Relaxed surfaces of InSnCuSe4 (I-4)

Miller indices refer to the conventional cell with roughly a = 5.7 Å, c = 11.1 Å. A slab's termination, or an adsorbate's site, needn't be the most stable one. Unless it was free, the lattice is the bulk crystal's, which may come from another functional.

A (211) slab (10 Cu, 10 In, 40 Se and 10 Sn atoms), relaxed in r2SCAN+rVV10 with the first 26 atoms held:
70
Lattice="10.6163 0 0 -0.0187 13.9082 0 0 0 26.7186" pbc="T T F"
Cu 9.854 3.476 11.312
Cu 9.845 10.43 11.312
Se 0.163 5.67 11.725
Se 0.153 12.624 11.725
In 6.061 4.635 11.931
In 6.052 11.589 11.931
Se 6.768 0.192 12.121
Se 6.759 7.146 12.121
Se 3.092 0.931 12.85
Se 3.083 7.885 12.85
Sn 9.092 6.952 13.169
Sn 9.082 13.906 13.169
Se 9.684 2.472 13.504
Se 9.675 9.427 13.504
Cu 5.308 1.157 13.788
Cu 5.299 8.111 13.788
Se 6.233 3.351 14.2
Se 6.224 10.305 14.2
In 1.515 2.315 14.407
In 1.506 9.269 14.407
Se 2.213 4.826 14.597
Se 2.204 11.78 14.597
Se 9.154 5.566 15.325
Se 9.144 12.52 15.325
Sn 4.546 4.633 15.645
Sn 4.536 11.587 15.645
Se 5.468 4.57 6.837
Se 8.854 6.688 7.815
Se 2.427 6.558 7.921
Se 1.431 12.165 7.918
Se 8.446 0.313 8.086
Sn 7.19 4.95 8.499
Sn 6.675 12.432 8.501
Cu 4.371 5.25 8.769
Se 4.195 7.914 8.81
Se 4.626 0.803 9.109
Cu 3.167 12.875 9.122
In 10.59 13.755 9.346
In 0.233 6.89 9.43
Se 0.716 2.405 9.66
Se 0.601 9.506 9.652
Se 7.612 10.503 10.207
Se 7.651 3.27 10.354
Sn 3.092 2.161 10.597
Sn 2.937 9.247 10.661
Se 3.667 4.675 10.949
Se 3.558 11.694 11.137
Se 5.069 0.155 15.982
Se 5.301 7.118 15.982
Cu 0.716 5.71 16.314
Cu 0.757 12.869 16.256
Se 1.632 1.191 16.732
Se 1.554 7.991 16.682
In 7.495 13.871 16.888
Se 8.327 2.397 16.972
In 7.794 7.037 16.96
Se 8.514 9.516 17.227
Se 4.527 10.158 17.803
Se 4.655 3.911 18.055
Cu 6.994 4.014 18.092
Cu 6.776 10.731 18.173
Sn 10.464 2.111 18.529
Se 0.186 4.876 18.49
In 3.709 6.818 18.547
Se 0.718 11.891 18.509
Sn 0.153 9.166 18.709
In 3.217 12.2 18.813
Se 8.498 5.526 19.053
Se 7.075 12.74 19.285
Se 4.972 13.726 19.859

A (211) slab (10 Cu, 10 In, 40 Se and 10 Sn atoms), relaxed in r2SCAN+rVV10 with the first 26 atoms held:
70
Lattice="10.6163 0 0 -0.0187 13.9082 0 0 0 26.7186" pbc="T T F"
Cu 9.854 3.476 11.312
Cu 9.845 10.43 11.312
Se 0.163 5.67 11.725
Se 0.153 12.624 11.725
In 6.061 4.635 11.931
In 6.052 11.589 11.931
Se 6.768 0.192 12.121
Se 6.759 7.146 12.121
Se 3.092 0.931 12.85
Se 3.083 7.885 12.85
Sn 9.092 6.952 13.169
Sn 9.082 13.906 13.169
Se 9.684 2.472 13.504
Se 9.675 9.427 13.504
Cu 5.308 1.157 13.788
Cu 5.299 8.111 13.788
Se 6.233 3.351 14.2
Se 6.224 10.305 14.2
In 1.515 2.315 14.407
In 1.506 9.269 14.407
Se 2.213 4.826 14.597
Se 2.204 11.78 14.597
Se 9.154 5.566 15.325
Se 9.144 12.52 15.325
Sn 4.546 4.633 15.645
Sn 4.536 11.587 15.645
Se 5.46 4.558 6.848
Se 8.85 6.687 7.813
Se 2.418 6.545 7.924
Se 1.48 12.247 7.888
Se 8.438 0.315 8.121
Sn 7.184 4.955 8.502
Sn 6.688 12.409 8.492
Cu 4.373 5.255 8.779
Se 4.185 7.908 8.803
Se 4.664 0.861 9.13
Cu 3.224 12.922 9.113
In -0.006 13.763 9.341
In 0.226 6.895 9.434
Se 0.598 9.5 9.646
Se 0.718 2.418 9.665
Se 7.619 10.498 10.213
Se 7.653 3.274 10.357
Sn 3.092 2.175 10.602
Sn 2.931 9.245 10.656
Se 3.665 4.689 10.962
Se 3.568 11.691 11.114
Se 5.068 0.156 15.984
Se 5.305 7.117 15.982
Cu 0.715 5.707 16.315
Cu 0.757 12.866 16.256
Se 1.637 1.187 16.732
Se 1.547 7.99 16.684
In 7.494 13.866 16.888
Se 8.329 2.392 16.974
In 7.796 7.039 16.96
Se 8.513 9.518 17.231
Se 4.527 10.162 17.808
Se 4.655 3.915 18.058
Cu 6.992 4.003 18.092
Cu 6.777 10.734 18.178
Sn 10.468 2.111 18.524
Se 0.181 4.877 18.493
In 3.701 6.839 18.529
Se 0.713 11.893 18.512
Sn 0.152 9.169 18.714
In 3.213 12.204 18.813
Se 8.493 5.521 19.053
Se 7.072 12.744 19.29
Se 4.968 13.73 19.861

A (113) slab (8 Cu, 8 In, 32 Se and 8 Sn atoms), relaxed in r2SCAN+rVV10 with the first 21 atoms held:
56
Lattice="8.0216 0 0 4.0108 16.549 0 0 0 25.227" pbc="T T F"
Se 3.922 10.358 11.006
Se 8.11 10.404 10.963
Sn 4.011 7.801 11.173
In 8.022 7.801 11.173
Se 5.985 13.559 11.3
Se 10.058 13.43 11.422
Cu 6.016 11.209 11.861
Se 4.099 0.671 12.34
Se 7.933 0.625 12.383
Sn 4.011 14.617 12.55
In 8.022 14.617 12.55
Se 1.974 3.827 12.677
Se 6.048 3.698 12.799
Cu 2.005 1.476 13.238
Se 4.099 7.487 13.717
Se 7.933 7.442 13.76
In 4.011 4.884 13.927
Sn 8.022 4.884 13.927
Se 9.996 10.643 14.054
Se 6.048 10.514 14.176
Cu 10.027 8.293 14.615
Se 10.017 9.924 7.165
Se 6.058 9.759 7.29
Se 4.065 13.519 8.167
Se 7.973 13.444 8.251
Sn 7.967 10.937 8.426
In 4.101 10.985 8.433
Cu 2.008 8.161 8.556
Se 10.004 16.541 8.596
Se 6.04 16.464 8.661
Cu 10.056 14.11 9.095
Se 7.995 3.649 9.388
Se 4.007 3.567 9.525
Sn 3.978 1.06 9.777
In 8.06 1.13 9.763
Se 5.982 6.717 9.942
Se 2.031 6.507 10.079
Cu 6.037 4.273 10.435
Se 4.098 14.196 15.096
Se 7.823 14.253 15.156
Sn 8.022 11.712 15.293
Cu 9.988 15.071 15.329
Se 5.747 0.868 15.441
In 3.994 11.559 15.444
Se 2.143 0.692 15.578
In 7.993 1.899 15.871
Se 3.831 4.424 16.477
Se 8.104 4.43 16.481
Cu 5.959 5.316 16.704
Se 2.104 7.514 16.929
Se 5.802 7.649 16.927
Sn 3.969 1.857 17.212
In 8.007 8.82 17.268
Se 8.032 11.303 17.789
Se 3.996 11.288 17.949
Sn 3.91 8.753 18.568

A (121) slab (5 Cu, 5 In, 20 Se and 5 Sn atoms), relaxed in r2SCAN+rVV10 with the first 13 atoms held:
35
Lattice="6.9541 0 0 -0.0143 10.6163 0 0 0 26.5475" pbc="T T F"
Se 5.568 3.067 11.145
Se 4.787 6.718 11.95
Sn 2.313 6.064 12.121
Se 3.357 0.191 12.386
Cu 1.149 9.856 12.74
Se 2.51 3.665 13.005
In 0 3.031 13.359
Se 0.927 7.616 13.62
Se 0.16 0.651 14.426
Sn 4.627 10.613 14.597
Se 5.67 4.74 14.862
Cu 3.477 3.788 15.216
Se 4.823 8.214 15.48
Se 5.767 1.497 7.274
Se 5.033 5.247 7.828
Sn 5.66 7.869 7.845
Cu 4.032 0.335 8.199
Se 3.331 8.799 8.675
In 2.934 4.408 8.987
Se 2.453 1.915 9.134
Sn 6.858 1.521 9.493
Se 1.115 6.077 9.845
Cu 5.722 5.301 10.17
Se 0.142 9.736 10.51
In 4.589 9.116 10.943
In 2.289 7.587 15.944
Se 3.287 1.557 16.08
Se 2.552 5.146 16.893
Sn 0.036 4.685 17.083
Cu 5.519 8.805 17.704
Se 0.96 8.511 18.038
In 4.952 1.108 18.073
Se 6.926 2.624 18.555
Se 6.327 6.681 18.613
Se 4.029 9.771 19.239

A (111) slab (6 Cu, 6 In, 24 Se and 6 Sn atoms), relaxed in r2SCAN+rVV10 with the first 16 atoms held:
42
Lattice="8.0216 0 0 -4.0108 12.049 0 0 0 25.627" pbc="T T F"
Se 0.089 2.219 10.893
Se 3.922 2.198 10.952
Cu 6.016 3.346 11.324
Se 1.974 10.537 11.642
Se -1.974 10.478 11.809
In 0 0 12.269
Sn 4.011 0 12.269
Se -0.089 7.555 12.843
Se 4.099 7.576 12.784
Cu 2.005 8.703 13.215
Se 1.974 3.845 13.533
Se 6.048 3.786 13.7
Sn 0 5.357 14.16
In 4.011 5.357 14.16
Se -0.089 0.863 14.734
Se 4.099 0.884 14.675
Se 0.158 3.394 6.777
Se 2.173 11.966 7.699
Se -2.048 11.869 7.86
Cu 1.34 4.487 8.3
Sn 0.041 1.513 8.398
In 4.121 0.795 8.782
Se 0.022 8.874 8.805
Se 3.991 8.905 8.893
Cu -1.97 9.913 9.419
Se 6.02 5.21 9.765
Se 2.101 5.248 10.257
In 0.001 6.843 10.298
Sn 4.119 6.862 10.304
Cu 2.012 2.008 15.103
Se 2.027 9.057 15.499
Sn 3.774 10.808 16.262
In 0.309 10.879 16.295
Se 3.81 6.337 16.523
Se -0.051 6.143 16.626
Cu -2.089 7.313 16.562
Se -1.985 9.659 16.934
In -0.515 3.664 17.349
Se 1.773 2.524 17.453
Se 2.152 11.547 18.093
Se 5.398 2.725 18.254
Sn 3.441 4.483 18.418

A (213) slab (5 Cu, 5 In, 20 Se and 5 Sn atoms), relaxed in r2SCAN+rVV10 with the first 13 atoms held:
35
Lattice="6.9541 0 0 2.3133 12.4706 0 0 0 24.6721" pbc="T T F"
In 4.641 10.749 10.652
Se 4.801 2.41 11.083
Cu 5.805 0.213 11.179
Se 0.941 4.281 11.385
Sn 2.328 2.148 11.706
Se 4.838 6.122 12.041
Se 7.998 8.25 12.316
In 2.328 6.018 12.76
Se 4.801 10.15 13.191
Cu 5.805 7.953 13.287
Se 7.895 12.021 13.493
Sn 2.328 9.888 13.814
Se 2.524 1.391 14.148
Se 4.666 1.556 6.735
Se 6.784 4.685 7.472
Sn 5.545 12.107 7.664
Se 3.319 5.323 8.105
Se 6.916 6.898 8.506
In 4.837 3.243 8.603
Se 3.286 9.099 9.212
Cu 1.335 5.013 9.263
Sn 4.554 6.969 9.616
Se 7.007 11.108 9.688
Se 1.047 0.549 10.143
Se 5.821 3.636 14.381
Cu 3.49 3.461 14.734
In 6.893 1.334 14.964
Se 2.456 5.471 15.292
Se 5.576 7.294 15.609
Se 2.392 9.215 16.296
Sn 6.939 5.059 16.355
In 6.689 9.46 16.361
Cu 3.264 11.347 16.924
Se 5.587 11.534 17.117
Se 6.531 0.604 17.38

A (215) slab (7 Cu, 7 In, 28 Se and 7 Sn atoms), relaxed in r2SCAN+rVV10 with the first 18 atoms held:
49
Lattice="10.6163 0 0 -3.0399 10.1718 0 0 0 26.0864" pbc="T T F"
Se -1.544 5.176 11.302
Se 6.955 8.355 11.287
Sn 4.555 9.259 11.3
Cu 6.833 5.981 11.723
Se 0.874 1.629 12.056
In 9.11 2.703 12.146
Se -0.186 8.765 12.248
Se 4.526 2.236 12.995
Se 2.409 5.415 12.979
Sn 0.009 6.319 12.992
Cu 2.287 3.041 13.416
Se 3.905 8.86 13.748
In 1.525 9.935 13.839
Se 5.884 5.825 13.94
Se 8.479 2.475 14.672
Sn 6.08 3.379 14.685
Se 7.557 9.468 14.688
Cu 8.357 0.101 15.108
Se 6.089 7.506 7.227
Se 8.372 4.043 7.496
Se -0.26 1.096 7.913
Se -0.421 8.653 8.272
Sn 6.57 5.368 8.394
Se 1.596 4.421 8.7
In 7.622 8.858 8.81
Se 3.542 0.643 8.933
Cu 8.513 2.195 8.858
Se 3.101 8.076 9.545
Sn 1.434 2.07 9.566
Cu 0.975 8.783 10.242
Se 5.385 4.481 10.427
In 3.007 5.636 10.459
Se 7.251 1.564 10.667
Se -0.707 5.909 15.427
Se 1.182 2.875 15.572
In 7.503 7.032 15.643
Cu 0.836 7.488 16.17
Sn 1.506 0.425 16.409
Se 0.905 9.806 16.384
Se 3.042 6.753 16.531
In 3.089 4.252 16.588
Se 5.316 3.034 17.127
Se 4.321 10.117 17.316
Cu 6.947 4.506 17.886
Se 6.915 6.865 18.107
In 9.175 1.492 18.238
Se 9.043 3.902 18.617
Sn 4.458 7.775 18.662
Se 0.812 0.324 18.798

A (112) slab (4 Cu, 4 In, 16 Se and 4 Sn atoms), relaxed in r2SCAN+rVV10 with the first 14 atoms held:
28
Lattice="6.9541 0 0 0 8.0216 0 0 0 25.1846" pbc="T T F"
Se 1.043 2.037 10.446
Se 0.941 5.985 10.591
Se 4.838 7.933 10.74
Se 4.801 4.099 10.792
In 2.328 0 11.462
Cu 5.805 2.005 11.462
Sn 2.328 4.011 11.462
Se 5.684 6.048 13.723
Se 5.582 1.974 13.868
Se 2.524 3.922 14.017
Se 2.488 0.089 14.068
Sn 0.014 0 14.738
In 0.014 4.011 14.738
Cu 3.491 6.016 14.738
Se 3.432 6.034 7.232
Se 3.403 1.966 7.285
Se 0.222 0 7.42
Se 0.29 3.994 7.388
Sn 4.756 0.02 8.147
In 4.795 3.969 8.134
Cu 1.126 6.001 8.171
Se 3.195 2.249 17.052
In 4.366 0.03 17.191
Se 3.085 5.897 17.163
Se 6.919 4.196 17.332
Se 0.006 7.925 17.333
Cu 0.858 2.063 17.375
Sn 4.536 4.059 18.549

A (211) slab (5 Cu, 5 In, 20 Se and 5 Sn atoms), relaxed in r2SCAN+rVV10 with the first 13 atoms held:
35
Lattice="6.9541 0 0 0.0143 10.6163 0 0 0 26.5122" pbc="T T F"
Se 4.495 9.688 11.219
Cu 5.805 5.31 11.502
Se 3.612 6.238 11.915
In 4.641 1.518 12.121
Se 2.131 2.22 12.312
Se 1.401 9.161 13.04
Sn 2.328 4.552 13.359
Se 6.808 5.139 13.694
Cu 1.164 0.761 13.978
Se 5.925 1.689 14.391
In 0.014 7.586 14.597
Se 4.458 8.287 14.788
Se 3.714 4.612 15.516
Se 4.589 0.604 7.184
In 0.952 8.717 7.41
Se 3.521 7.875 7.996
Se 2.115 3.859 8.349
Sn 4.103 2.415 8.718
Cu 3.522 10.117 9.046
Se 1.173 0.159 9.299
In 2.502 6.12 9.575
Se 6.863 6.801 9.834
Se 5.884 3.097 10.438
Sn 0.036 9.171 10.891
Sn 4.659 0.005 15.903
Se 2.165 0.612 16.198
Cu 3.413 6.8 16.461
Se 1.207 7.738 16.885
In 2.384 3.044 17.089
Se 6.915 3.913 17.089
Se 5.694 0.189 18.176
Cu 5.444 2.458 18.207
Se 4.325 6.215 18.635
Sn 0.157 6.024 18.684
Se 3.859 3.891 19.174

A (105) slab (5 Cu, 5 In, 20 Se and 5 Sn atoms), relaxed in r2SCAN+rVV10 with the first 14 atoms held:
35
Lattice="5.6721 0 0 -2.8361 15.276 0 0 0 25.7654" pbc="T T F"
Se 1.378 3.438 11.276
In 2.836 14.236 11.309
Se -1.333 9.642 11.389
Cu 2.836 5.282 11.836
Se 4.295 0.963 12.267
Se 1.333 7.084 12.413
Sn 0 11.603 12.364
In 2.836 8.971 13.418
Se -1.458 13.449 13.385
Se 4.339 4.376 13.498
Cu 2.836 0.016 13.946
Se 1.458 10.974 14.377
Se 1.333 1.819 14.523
Sn 0 6.338 14.473
Se 1.353 5.009 7.256
Se 4.126 2.219 8.211
Se 1.454 8.98 8.643
Sn 2.398 6.745 8.678
In -0.108 4.061 9.196
Se -1.401 14.917 9.3
Sn 2.797 1.535 10.235
Se 4.354 6.23 10.195
Cu 2.489 10.336 10.187
Se 1.303 12.36 10.294
In 2.846 3.674 15.503
Se -1.455 8.173 15.516
Se 1.551 14.34 15.564
Cu -0.345 10.24 15.655
Se 1.58 5.793 16.484
Sn -0.01 1.037 16.598
In -0.418 13.637 17.117
Cu 0.005 4.353 17.166
Se -1.444 11.429 17.277
Se 4.105 2.842 17.676
Se 1.444 0.314 18.507
